Relaxed point defects in WP3Si (R3m)

Each is one defect in a periodic cell, named by the atoms that it adds and removes. Nearby atoms may have rearranged, and its site needn't be the most stable one. Unless it was free, the lattice is the bulk crystal's, which may come from another functional.

One interstitial W atom (P54Si18W19, charge -2), relaxed in r2SCAN+rVV10:
91
Lattice="-5.124 -8.875 0 5.124 -8.875 0 1.708 -4.9306 17.7395" pbc="T T T"
P -1.733 -6.885 1.016
P 1.737 -6.887 1.016
P 0.002 -3.894 1.036
P 0 -15.789 1.055
P -1.687 -12.769 1.056
P 1.692 -12.769 1.054
P -3.415 -9.842 1.06
P 0.002 -9.825 1.087
P 3.412 -9.843 1.059
W 0.003 -5.896 2.335
W -1.699 -14.747 2.427
W 1.703 -14.746 2.425
W -0.003 -17.758 2.488
W -3.406 -11.819 2.46
W 0.003 -11.796 2.505
W 3.413 -11.813 2.459
W -1.726 -8.829 2.469
W 1.732 -8.834 2.47
P -1.735 -6.831 3.838
P 1.738 -6.843 3.839
P 0.002 -15.757 3.886
P -1.73 -12.823 3.913
P 1.737 -12.824 3.911
P -3.398 -9.859 3.917
P 3.396 -9.863 3.92
P -0.001 -9.775 3.921
P 0.001 -3.944 3.876
W -0.003 -6.034 5.199
Si -0.001 -15.801 6.161
Si -1.779 -12.908 6.172
Si 1.77 -12.91 6.171
Si -3.402 -9.902 6.177
Si 3.395 -9.904 6.178
Si -0.004 -9.833 6.191
Si -0.009 -4.067 6.469
Si -1.596 -6.968 6.717
Si 1.597 -6.977 6.706
P -0.004 -11.891 7.057
P -0.002 -17.783 7.152
P -1.642 -14.825 7.305
P 1.636 -14.825 7.313
P -3.389 -11.828 7.258
P 3.376 -11.828 7.259
P -1.735 -9.059 7.372
P 1.729 -9.065 7.371
P 0.009 -5.891 7.888
P 1.703 -16.775 10.501
P -0.01 -13.807 10.492
P 3.396 -13.806 10.508
P -1.707 -10.857 10.499
P 1.694 -10.86 10.501
P 5.112 -10.86 10.497
P -0.01 -7.904 10.517
P 3.407 -7.896 10.502
P 1.71 -4.937 10.506
Si -0.008 -17.763 11.522
Si -1.706 -14.799 11.53
Si 1.69 -14.8 11.524
Si -3.418 -11.838 11.521
Si -0.009 -11.847 11.538
Si 3.401 -11.837 11.535
Si -1.719 -8.893 11.536
Si 1.702 -8.892 11.528
Si -0.009 -5.919 11.525
P 1.709 -20.691 13.759
P 0.004 -17.729 13.764
P 3.415 -17.727 13.774
P -1.702 -14.771 13.769
P 1.708 -14.773 13.762
P 5.127 -14.77 13.762
P -0.004 -11.815 13.777
P 3.42 -11.815 13.773
P 1.712 -8.851 13.763
W 1.708 -16.729 15.195
W 0.007 -13.793 15.196
W 3.417 -13.794 15.19
W -1.721 -10.827 15.195
W 1.71 -10.816 15.19
W 5.14 -10.826 15.191
W 0.006 -7.858 15.188
W 3.419 -7.862 15.19
W 1.709 -4.904 15.189
P 1.706 -20.696 16.618
P 0.006 -17.721 16.611
P 3.415 -17.719 16.61
P -1.709 -14.769 16.614
P 1.712 -14.767 16.632
P 5.128 -14.769 16.612
P -0.006 -11.812 16.59
P 3.425 -11.815 16.588
P 1.712 -8.843 16.601

One interstitial W atom (P54Si18W19, charge -4), loosely relaxed in r2SCAN+rVV10:
91
Lattice="-5.124 -8.875 0 5.124 -8.875 0 1.708 -4.9306 17.7395" pbc="T T T"
P 0.015 -15.777 1.091
P -1.692 -12.807 1.12
P 1.722 -12.804 1.11
P -3.397 -9.86 1.105
P 0.019 -9.869 1.089
P 3.421 -9.865 1.109
P -1.686 -6.889 1.113
P 1.725 -6.89 1.114
P 0.011 -3.935 1.087
W 0.017 -17.742 2.507
W -1.669 -14.791 2.52
W 1.711 -14.781 2.507
W -3.411 -11.824 2.516
W 0.022 -11.818 2.534
W 3.439 -11.84 2.524
W -1.677 -8.884 2.506
W 1.71 -8.875 2.516
W 0.028 -5.887 2.53
P 0.031 -15.795 3.935
P -3.396 -9.857 3.927
P 3.423 -9.86 3.942
P -1.706 -6.904 3.902
P 1.751 -6.903 3.934
P -1.698 -12.817 3.955
P 1.729 -12.823 3.959
P 0.015 -9.854 3.965
P 0.023 -3.927 3.954
Si -1.778 -6.969 6.129
Si 0.003 -15.794 6.169
Si -1.696 -12.824 6.217
Si 1.727 -12.835 6.209
Si -3.413 -9.905 6.17
Si 0.018 -9.874 6.214
Si 3.421 -9.883 6.192
Si 1.793 -6.954 6.175
Si 0.024 -3.903 6.196
P -0.015 -5.974 7.035
P 0.016 -17.764 7.191
P 1.716 -14.816 7.229
P 0.022 -11.847 7.248
P -1.715 -8.901 7.215
P -1.691 -14.794 7.275
P -3.398 -11.852 7.29
P 3.434 -11.849 7.252
P 1.732 -8.888 7.253
P 2.018 -5.178 9.313
W -0.127 -5.878 9.449
P -0.093 -8.102 10.165
P 3.343 -7.918 10.498
P 1.654 -16.815 10.553
P -0.104 -13.9 10.632
P -1.904 -11.041 10.634
P 1.603 -10.886 10.562
P 5.056 -10.889 10.555
P 3.298 -13.86 10.675
Si -0.082 -17.775 11.547
Si -2.004 -14.789 11.473
Si -1.717 -8.957 11.495
Si 1.562 -8.842 11.469
Si 1.607 -14.871 11.622
Si -0.087 -11.905 11.573
Si 3.333 -11.838 11.573
Si 0.836 -5.398 11.638
Si -3.643 -12.006 11.708
P -0.023 -17.736 13.805
P 3.418 -17.736 13.776
P -1.699 -14.76 13.791
P 5.166 -14.719 13.778
P -0.015 -11.824 13.819
P 3.402 -11.807 13.824
P 1.68 -8.828 13.776
P 1.697 -20.653 13.91
P 1.7 -14.789 13.856
W 1.711 -16.779 15.244
W 3.44 -13.771 15.249
W 1.696 -10.813 15.237
W 3.411 -7.85 15.239
W -0.013 -7.835 15.222
W -0.014 -13.785 15.268
W -1.685 -10.789 15.269
W 5.087 -10.794 15.282
W 1.724 -4.917 15.283
P 1.721 -14.789 16.632
P 1.689 -8.838 16.621
P 1.707 -20.67 16.651
P -0.016 -17.707 16.67
P 3.431 -17.71 16.661
P -1.695 -14.784 16.667
P 5.127 -14.768 16.663
P 0.009 -11.807 16.665
P 3.393 -11.81 16.662

One interstitial W atom (P54Si18W19, charge +5, atomic moments summing to 0.9 μB), relaxed in r2SCAN+rVV10:
91
Lattice="-5.124 -8.875 0 5.124 -8.875 0 1.708 -4.9306 17.7395" pbc="T T T"
P -0.012 -15.522 1.106
P -1.723 -12.79 1.099
P 1.732 -12.785 1.1
P -3.288 -9.951 1.119
P 3.319 -9.918 1.13
P 0.007 -9.837 1.099
P -1.693 -6.881 1.093
P 1.695 -6.876 1.093
P 0.006 -3.967 1.097
W -1.748 -14.751 2.547
W 1.747 -14.754 2.537
W 0.005 -11.807 2.513
W 3.451 -11.829 2.544
W -1.697 -8.844 2.534
W 1.71 -8.836 2.534
W 0 -5.925 2.526
W 0.004 -17.77 2.646
W -3.433 -11.84 2.551
P 0.004 -15.753 3.972
P -1.699 -12.791 3.981
P 1.715 -12.793 3.973
P -3.388 -9.863 4.008
P 3.394 -9.861 4.009
P 0.006 -9.847 3.973
P -1.701 -6.894 3.994
P 1.698 -6.891 3.999
P 0.002 -3.97 3.995
Si -0.002 -15.801 6.245
Si -1.709 -12.834 6.246
Si 1.707 -12.834 6.24
Si -0.001 -9.878 6.241
Si -3.423 -9.881 6.271
Si 3.419 -9.88 6.273
Si -1.707 -6.924 6.257
Si 1.702 -6.923 6.261
Si -0.001 -3.97 6.26
P -1.705 -14.806 7.246
P 1.702 -14.806 7.244
P 0 -11.848 7.248
P -0.001 -17.759 7.273
P -3.416 -11.856 7.261
P 3.414 -11.857 7.261
P -1.706 -8.894 7.26
P 1.702 -8.894 7.261
P -0.004 -5.937 7.271
P 1.704 -16.785 10.483
P -0.004 -13.833 10.472
P 3.401 -13.833 10.47
P -1.721 -10.869 10.488
P 1.698 -10.876 10.462
P 5.119 -10.872 10.485
P -0.011 -7.922 10.471
P 3.406 -7.921 10.469
P 1.7 -4.947 10.459
Si -0.007 -17.773 11.483
Si -1.721 -14.82 11.46
Si 1.7 -14.817 11.494
Si -3.425 -11.865 11.489
Si -0.006 -11.862 11.476
Si 3.404 -11.862 11.473
Si -1.716 -8.898 11.494
Si 1.699 -8.909 11.474
Si -0.004 -5.944 11.457
P 0.008 -17.727 13.748
P -1.68 -14.799 13.722
P 5.097 -14.798 13.719
P 0.005 -11.827 13.738
P 3.404 -11.825 13.734
P 1.708 -8.906 13.738
P 1.709 -20.69 13.762
P 3.421 -17.729 13.759
P 1.712 -14.781 13.76
W 1.709 -4.963 15.082
W 1.711 -16.742 15.22
W 0.008 -13.777 15.198
W 3.419 -13.771 15.198
W 1.706 -10.86 15.207
W -1.67 -10.813 15.197
W 5.082 -10.808 15.186
W 0.033 -7.886 15.188
W 3.399 -7.899 15.18
P 1.694 -20.453 16.63
P -0.016 -17.722 16.634
P 3.439 -17.718 16.632
P -1.58 -14.885 16.613
P 5.025 -14.853 16.606
P 1.714 -14.77 16.631
P 0.013 -11.815 16.641
P 3.403 -11.809 16.639
P 1.712 -8.9 16.634
W 1.734 -22.604 17.732

One interstitial W atom (P54Si18W19, charge -1, atomic moments summing to 0.7 μB), relaxed in r2SCAN+rVV10:
91
Lattice="-5.124 -8.875 0 5.124 -8.875 0 1.708 -4.9306 17.7395" pbc="T T T"
P 0 -15.787 1.045
P -1.735 -6.901 1.016
P 1.741 -6.901 1.017
P 0.005 -3.907 1.027
P -1.69 -12.78 1.056
P 1.7 -12.779 1.059
P -3.422 -9.857 1.06
P 3.422 -9.857 1.062
P 0.004 -9.843 1.068
W 0.005 -5.903 2.329
W -1.691 -14.758 2.436
W 1.695 -14.762 2.434
W 0.001 -17.744 2.483
W -3.412 -11.836 2.469
W 0.004 -11.805 2.501
W 3.427 -11.835 2.473
W -1.717 -8.858 2.458
W 1.722 -8.854 2.464
P -1.738 -6.87 3.81
P 1.741 -6.865 3.821
P 0.002 -15.758 3.902
P -1.723 -12.826 3.916
P 1.732 -12.829 3.914
P -3.4 -9.864 3.906
P 3.403 -9.865 3.906
P 0 -9.801 3.914
P 0.01 -3.979 3.883
W -0.013 -6.056 5.187
Si -0.003 -15.792 6.171
Si -1.764 -12.882 6.175
Si 1.749 -12.883 6.174
Si -3.408 -9.891 6.162
Si 3.401 -9.892 6.158
Si -0.007 -9.829 6.175
Si -0.014 -4.064 6.47
Si -1.656 -6.894 6.739
Si 1.649 -6.905 6.702
P -0.007 -11.857 7.078
P -0.004 -17.778 7.15
P -3.391 -11.817 7.247
P 3.371 -11.813 7.245
P -1.611 -14.782 7.339
P -1.734 -9.012 7.326
P 1.725 -9.013 7.312
P 1.596 -14.778 7.352
P 0.012 -5.887 7.873
P 1.702 -16.777 10.501
P -0.009 -13.811 10.507
P 3.4 -13.814 10.524
P -1.71 -10.863 10.502
P 1.694 -10.866 10.502
P 5.114 -10.864 10.497
P -0.009 -7.909 10.521
P 3.405 -7.901 10.503
P 1.707 -4.94 10.523
Si -0.008 -17.767 11.52
Si -1.707 -14.808 11.533
Si 1.69 -14.808 11.533
Si -3.421 -11.839 11.529
Si -0.009 -11.848 11.54
Si 3.403 -11.84 11.534
Si -1.721 -8.898 11.533
Si 1.702 -8.9 11.53
Si -0.008 -5.931 11.537
P 1.71 -20.69 13.766
P 0.006 -17.727 13.762
P 3.414 -17.727 13.771
P -1.705 -14.772 13.77
P 1.708 -14.774 13.768
P 5.127 -14.772 13.77
P -0.002 -11.814 13.776
P 3.421 -11.814 13.771
P 1.712 -8.854 13.767
W 1.71 -16.735 15.198
W 0.002 -13.791 15.198
W 3.419 -13.791 15.195
W -1.715 -10.822 15.196
W 1.712 -10.821 15.194
W 5.135 -10.821 15.193
W 0.002 -7.861 15.193
W 3.422 -7.862 15.193
W 1.711 -4.908 15.197
P 1.708 -20.691 16.613
P 0.006 -17.723 16.615
P 3.416 -17.722 16.617
P -1.709 -14.772 16.618
P 1.711 -14.77 16.623
P 5.128 -14.771 16.619
P -0.007 -11.814 16.593
P 3.428 -11.815 16.592
P 1.711 -8.845 16.6

One interstitial W atom (P54Si18W19, charge -3, atomic moments summing to 0.7 μB), loosely relaxed in r2SCAN+rVV10:
91
Lattice="-5.124 -8.875 0 5.124 -8.875 0 1.708 -4.9306 17.7395" pbc="T T T"
P 0.017 -15.769 1.086
P -1.693 -12.801 1.114
P 1.721 -12.796 1.105
P -3.398 -9.854 1.102
P 0.018 -9.861 1.086
P 3.422 -9.856 1.108
P -1.687 -6.883 1.106
P 1.724 -6.887 1.111
P 0.011 -3.929 1.084
W 0.018 -17.735 2.504
W -1.671 -14.786 2.515
W 1.712 -14.775 2.503
W -3.411 -11.818 2.514
W 0.02 -11.813 2.53
W 3.437 -11.833 2.52
W -1.682 -8.875 2.503
W 1.71 -8.867 2.517
W 0.026 -5.886 2.526
P 0.032 -15.786 3.933
P -3.398 -9.851 3.927
P 3.426 -9.853 3.937
P -1.708 -6.898 3.903
P 1.749 -6.896 3.933
P 0.02 -3.925 3.949
P -1.698 -12.814 3.951
P 1.728 -12.817 3.955
P 0.012 -9.848 3.959
Si -1.78 -6.977 6.128
Si 0.002 -15.799 6.168
Si -1.698 -12.84 6.209
Si 1.725 -12.847 6.204
Si -3.419 -9.904 6.166
Si 0.011 -9.883 6.205
Si 3.425 -9.889 6.185
Si 1.78 -6.964 6.172
Si 0.018 -3.923 6.186
P -0.024 -5.986 7.046
P 0.013 -17.769 7.192
P 1.714 -14.823 7.231
P 0.017 -11.857 7.236
P 3.433 -11.856 7.239
P -1.719 -8.91 7.21
P 1.729 -8.903 7.239
P -1.699 -14.807 7.266
P -3.404 -11.855 7.264
P 1.991 -5.197 9.312
W -0.14 -5.907 9.464
P -0.08 -8.151 10.167
P 1.655 -16.817 10.55
P 3.344 -7.926 10.511
P -0.109 -13.904 10.626
P -1.903 -11.056 10.63
P 1.611 -10.895 10.566
P 5.06 -10.892 10.559
P 3.313 -13.859 10.724
Si -2.001 -14.798 11.489
Si -1.724 -8.971 11.484
Si 1.574 -8.858 11.489
Si -0.078 -17.78 11.553
Si 1.598 -14.876 11.62
Si -0.084 -11.913 11.573
Si 3.342 -11.83 11.59
Si 0.83 -5.405 11.646
Si -3.642 -12.011 11.714
P -0.02 -17.732 13.808
P 3.429 -17.723 13.767
P -1.699 -14.755 13.794
P 5.169 -14.712 13.785
P -0.012 -11.817 13.82
P 3.403 -11.801 13.832
P 1.686 -8.825 13.789
P 1.699 -20.644 13.912
P 1.706 -14.778 13.856
W 1.718 -16.771 15.242
W 1.699 -10.812 15.243
W -0.012 -7.826 15.224
W 3.418 -7.842 15.244
W -0.013 -13.779 15.266
W 3.444 -13.762 15.255
W -1.681 -10.777 15.268
W 5.088 -10.79 15.283
W 1.729 -4.91 15.286
P 1.711 -20.66 16.65
P 1.722 -14.783 16.635
P 1.692 -8.831 16.625
P -0.009 -17.702 16.671
P 3.434 -17.7 16.663
P -1.693 -14.776 16.671
P 5.132 -14.759 16.667
P 0.009 -11.802 16.664
P 3.394 -11.804 16.668

One interstitial Si atom (P54Si19W18, charge -2), relaxed in r2SCAN+rVV10:
91
Lattice="-5.124 -8.875 0 5.124 -8.875 0 1.708 -4.9306 17.7395" pbc="T T T"
P -0.001 -15.76 1.137
P -1.704 -12.804 1.122
P 1.7 -12.8 1.118
P -0.004 -9.854 1.118
P -3.414 -9.849 1.133
P 3.421 -9.844 1.12
P -1.711 -6.886 1.131
P 1.713 -6.882 1.129
P 0.009 -3.939 1.137
W 0.003 -17.732 2.544
W 1.711 -14.769 2.544
W -3.406 -11.821 2.548
W -0.004 -11.818 2.536
W 3.418 -11.816 2.528
W -1.704 -8.857 2.543
W 1.709 -8.858 2.529
W 0.001 -5.909 2.549
W -1.707 -14.77 2.551
P 1.709 -12.791 3.949
P 0.009 -9.853 3.95
P 3.407 -9.853 3.947
P 0.006 -15.762 3.977
P -1.702 -12.804 3.979
P -3.412 -9.846 3.975
P -1.712 -6.891 3.98
P 1.712 -6.899 3.975
P -0.002 -3.932 3.969
Si -0.001 -15.787 6.225
Si -1.705 -12.831 6.221
Si 1.711 -12.815 6.176
Si -3.417 -9.878 6.219
Si 0.007 -9.879 6.177
Si 3.404 -9.886 6.172
Si -1.707 -6.913 6.225
Si 1.711 -6.923 6.218
Si -0.001 -3.957 6.212
P -0.026 -17.777 7.212
P -1.709 -14.802 7.246
P 1.709 -14.77 7.228
P -3.417 -11.846 7.24
P 0.012 -11.837 7.219
P 3.412 -11.839 7.221
P -1.686 -8.899 7.223
P 1.71 -8.901 7.225
P 0.006 -5.926 7.24
P 1.689 -16.768 9.447
P -0.038 -13.811 10.521
P 3.451 -13.803 10.511
P -1.718 -10.9 10.496
P 5.122 -10.892 10.5
P 0.031 -7.893 10.503
P 3.382 -7.896 10.512
P 1.7 -10.872 10.57
P 1.702 -4.956 10.601
Si -1.988 -8.743 11.034
Si 0.276 -17.615 11.068
Si 1.71 -15.104 11.06
Si -1.697 -14.827 11.573
Si -3.423 -11.835 11.56
Si -0.01 -11.848 11.598
Si 3.413 -11.846 11.593
Si 1.702 -8.9 11.582
Si -0.024 -5.952 11.572
Si 1.735 -16.761 12.66
P 1.704 -20.699 13.821
P -0.153 -17.822 13.813
P -1.704 -14.793 13.837
P 5.113 -14.791 13.839
P 1.701 -14.633 13.833
P -1.556 -8.95 13.824
P 1.708 -8.87 13.843
P -0.033 -11.835 13.86
P 3.438 -11.831 13.854
W 1.705 -16.754 15.22
W -0.014 -13.797 15.303
W 3.419 -13.79 15.299
W -1.736 -10.847 15.301
W 1.705 -10.84 15.28
W 5.143 -10.841 15.297
W 0.016 -7.882 15.296
W 3.405 -7.884 15.294
W 1.707 -4.918 15.271
P 1.7 -20.719 16.704
P 0.013 -17.734 16.67
P 3.398 -17.734 16.665
P -1.725 -14.785 16.694
P 1.703 -14.806 16.669
P 5.131 -14.78 16.686
P -0.02 -11.825 16.69
P 3.427 -11.818 16.689
P 1.711 -8.881 16.702

One interstitial Si atom (P54Si19W18, charge -1, atomic moments summing to 0.6 μB), relaxed in r2SCAN+rVV10:
91
Lattice="-5.124 -8.875 0 5.124 -8.875 0 1.708 -4.9306 17.7395" pbc="T T T"
P 0.003 -15.769 1.14
P -1.7 -12.812 1.121
P 1.705 -12.809 1.121
P -3.411 -9.855 1.13
P 0.001 -9.861 1.113
P 3.426 -9.851 1.121
P -1.704 -6.895 1.125
P 1.713 -6.891 1.125
P 0.012 -3.942 1.134
W 0.007 -17.741 2.542
W -1.706 -14.778 2.544
W 1.717 -14.779 2.539
W -3.403 -11.826 2.543
W -0.001 -11.826 2.532
W 3.421 -11.821 2.526
W -1.701 -8.864 2.536
W 1.713 -8.865 2.524
W 0.004 -5.915 2.541
P 1.712 -12.799 3.949
P 0.011 -9.858 3.946
P 3.411 -9.858 3.948
P 0.008 -15.768 3.972
P -1.7 -12.812 3.975
P -3.407 -9.852 3.97
P -1.706 -6.899 3.974
P 1.713 -6.903 3.97
P 0.002 -3.938 3.963
Si 0 -15.791 6.218
Si -1.705 -12.836 6.216
Si 1.711 -12.817 6.177
Si -3.414 -9.884 6.213
Si 0.008 -9.886 6.175
Si 3.405 -9.891 6.174
Si -1.705 -6.917 6.219
Si 1.71 -6.927 6.213
Si 0.001 -3.961 6.207
P -0.021 -17.78 7.204
P -1.709 -14.808 7.238
P 1.71 -14.776 7.218
P -3.416 -11.851 7.235
P 0.01 -11.842 7.217
P 3.415 -11.845 7.219
P -1.686 -8.902 7.213
P 1.71 -8.905 7.219
P 0.006 -5.93 7.234
P 1.678 -16.729 9.502
P -0.065 -13.777 10.522
P 3.435 -13.786 10.529
P -1.729 -10.85 10.517
P 5.111 -10.84 10.527
P 0.049 -7.861 10.488
P 3.345 -7.859 10.494
P 1.693 -10.858 10.573
P 1.684 -4.905 10.583
Si -1.955 -8.688 11.044
Si 0.216 -17.555 11.095
Si 1.675 -15.046 11.106
Si -1.731 -14.794 11.564
Si -3.433 -11.797 11.569
Si -0.024 -11.818 11.602
Si 3.408 -11.825 11.599
Si 1.695 -8.888 11.588
Si -0.019 -5.926 11.567
Si 1.736 -16.789 12.707
P 1.709 -20.707 13.824
P -0.147 -17.851 13.818
P -1.716 -14.803 13.823
P 5.132 -14.803 13.828
P 1.714 -14.663 13.817
P -1.55 -8.979 13.834
P 1.711 -8.869 13.846
P -0.024 -11.836 13.859
P 3.431 -11.834 13.854
W 1.712 -16.776 15.234
W -0.014 -13.822 15.278
W 3.432 -13.813 15.28
W -1.729 -10.868 15.308
W 5.142 -10.864 15.299
W 1.708 -10.843 15.278
W 0.017 -7.885 15.296
W 3.414 -7.885 15.289
W 1.712 -4.925 15.27
P 1.704 -20.732 16.713
P 0.011 -17.753 16.675
P 3.41 -17.752 16.675
P -1.717 -14.793 16.694
P 1.708 -14.814 16.665
P 5.138 -14.788 16.69
P -0.006 -11.846 16.687
P 3.42 -11.838 16.687
P 1.716 -8.881 16.701

One interstitial P atom (P55Si18W18, charge +1), loosely relaxed in r2SCAN+rVV10:
91
Lattice="-5.124 -8.875 0 5.124 -8.875 0 1.708 -4.9306 17.7395" pbc="T T T"
P 0.051 -15.746 1.054
P -1.658 -12.787 1.061
P 1.753 -12.798 1.065
P -3.363 -9.835 1.063
P 0.052 -9.833 1.055
P 3.465 -9.829 1.068
P -1.661 -6.879 1.066
P 1.755 -6.872 1.063
P 0.049 -3.924 1.051
W 0.061 -17.709 2.475
W -1.652 -14.758 2.469
W 1.754 -14.768 2.476
W -3.372 -11.812 2.47
W 0.053 -11.795 2.475
W 3.472 -11.819 2.466
W -1.646 -8.854 2.476
W 1.746 -8.842 2.479
W 0.048 -5.884 2.474
P 0.047 -15.742 3.904
P -1.657 -12.791 3.897
P 1.762 -12.795 3.9
P -3.352 -9.847 3.891
P 0.048 -9.84 3.914
P 3.47 -9.841 3.861
P -1.658 -6.881 3.903
P 1.763 -6.863 3.895
P 0.048 -3.921 3.906
Si 0.053 -15.732 6.136
Si -1.656 -12.836 6.142
Si 1.766 -12.834 6.143
Si -3.301 -9.926 6.12
Si 3.489 -9.932 6.069
Si -1.654 -6.924 6.143
Si 1.768 -6.832 6.128
Si 0.046 -3.961 6.147
Si 0.009 -9.917 6.154
P 0.08 -17.752 7.058
P 1.782 -8.853 7.058
P -1.651 -14.797 7.218
P 1.772 -14.799 7.177
P -3.363 -11.861 7.177
P 0.055 -11.865 7.186
P 3.469 -11.842 7.18
P -1.656 -8.886 7.204
P 0.044 -5.924 7.18
P 3.448 -8.696 8.649
P 1.713 -16.771 10.509
P 0.023 -13.826 10.496
P 3.426 -13.823 10.51
P -1.701 -10.874 10.507
P 1.707 -10.868 10.496
P 5.139 -10.862 10.491
P 0.003 -7.9 10.512
P 1.7 -4.939 10.497
P 3.395 -7.909 10.79
Si -3.412 -11.851 11.543
Si 0.01 -11.86 11.538
Si 3.427 -11.846 11.528
Si -1.705 -8.903 11.532
Si 0.084 -17.814 11.588
Si 1.722 -14.806 11.553
Si -1.705 -14.701 11.567
Si 1.614 -8.954 11.606
Si 0.007 -5.931 11.551
P 1.737 -20.686 13.786
P 0.043 -17.732 13.807
P 3.445 -17.728 13.775
P -1.678 -14.76 13.8
P 1.74 -14.768 13.792
P 5.156 -14.77 13.788
P 0.031 -11.815 13.78
P 3.446 -11.807 13.774
P 1.718 -8.861 13.82
W 1.75 -16.741 15.217
W 0.032 -13.774 15.217
W 3.454 -13.773 15.211
W -1.671 -10.82 15.209
W 1.739 -10.836 15.218
W 5.152 -10.825 15.217
W 0.015 -7.86 15.221
W 3.451 -7.861 15.211
W 1.739 -4.903 15.217
P 1.745 -20.68 16.623
P 0.036 -17.724 16.628
P 3.447 -17.732 16.634
P -1.673 -14.767 16.63
P 1.747 -14.762 16.622
P 5.155 -14.76 16.632
P 0.031 -11.809 16.633
P 3.45 -11.811 16.632
P 1.737 -8.854 16.621

One interstitial P atom (P55Si18W18, charge -1), loosely relaxed in r2SCAN+rVV10:
91
Lattice="-5.124 -8.875 0 5.124 -8.875 0 1.708 -4.9306 17.7395" pbc="T T T"
P -0.001 -15.75 1.083
P -1.718 -12.79 1.07
P 1.707 -12.785 1.066
P -3.415 -9.836 1.073
P -0.001 -9.825 1.069
P 3.422 -9.82 1.067
P -1.708 -6.874 1.082
P 1.706 -6.866 1.074
P 0.009 -3.918 1.084
W 0.006 -17.72 2.484
W -1.716 -14.754 2.484
W 1.711 -14.754 2.485
W -3.413 -11.794 2.493
W -0.011 -11.788 2.461
W 3.424 -11.785 2.464
W -1.707 -8.847 2.481
W 1.71 -8.836 2.471
W 0.002 -5.884 2.491
P -0.008 -15.748 3.908
P -1.703 -12.781 3.914
P 1.705 -12.754 3.866
P -3.41 -9.814 3.938
P 0.006 -9.829 3.896
P 3.41 -9.824 3.9
P -1.705 -6.882 3.916
P 1.708 -6.873 3.922
P -0.006 -3.904 3.913
Si -0.033 -15.734 6.142
Si 1.696 -12.646 6.081
Si -0.092 -9.785 6.143
Si 3.435 -9.796 6.14
Si -1.716 -12.775 6.154
Si -3.414 -9.792 6.193
Si 1.691 -6.876 6.167
Si -1.714 -6.842 6.152
Si -0.002 -3.891 6.153
P 1.68 -14.635 7.013
P -0.006 -17.673 7.226
P -1.723 -14.746 7.176
P -3.418 -11.778 7.175
P -0.021 -11.757 7.157
P 3.418 -11.764 7.16
P 1.681 -8.857 7.151
P -0.01 -5.86 7.178
P -1.767 -8.757 7.296
P 1.845 -16.106 8.928
P 0.03 -13.949 10.476
P 3.381 -13.941 10.466
P -1.688 -10.979 10.537
P 5.104 -10.98 10.532
P -0.015 -7.992 10.525
P 3.423 -7.988 10.521
P 1.707 -5.036 10.525
P 1.71 -10.971 10.558
P 1.729 -16.971 10.863
Si -1.691 -14.882 11.543
Si 1.706 -8.981 11.545
Si -0.026 -6.005 11.535
Si -0.107 -17.941 11.614
Si 1.712 -14.881 11.572
Si 0.001 -11.986 11.563
Si 3.416 -11.982 11.571
Si -3.417 -11.941 11.556
Si -1.583 -9.078 11.645
P 1.713 -20.735 13.795
P -0.015 -17.785 13.829
P -1.694 -14.817 13.796
P 1.713 -14.79 13.811
P 5.121 -14.815 13.79
P 0.001 -11.86 13.807
P 3.424 -11.853 13.815
P 1.715 -8.904 13.788
P 3.449 -17.786 13.853
W 1.709 -16.768 15.223
W 0.008 -13.82 15.236
W 3.423 -13.82 15.235
W -1.706 -10.886 15.243
W 1.708 -10.854 15.237
W 5.138 -10.872 15.241
W 0.034 -7.903 15.238
W 3.406 -7.912 15.232
W 1.712 -4.948 15.222
P 0.002 -17.761 16.639
P 3.425 -17.763 16.63
P -1.707 -14.807 16.638
P 1.713 -14.803 16.639
P 5.134 -14.8 16.638
P 3.419 -11.843 16.642
P 1.712 -20.737 16.653
P 0.003 -11.851 16.65
P 1.719 -8.893 16.657
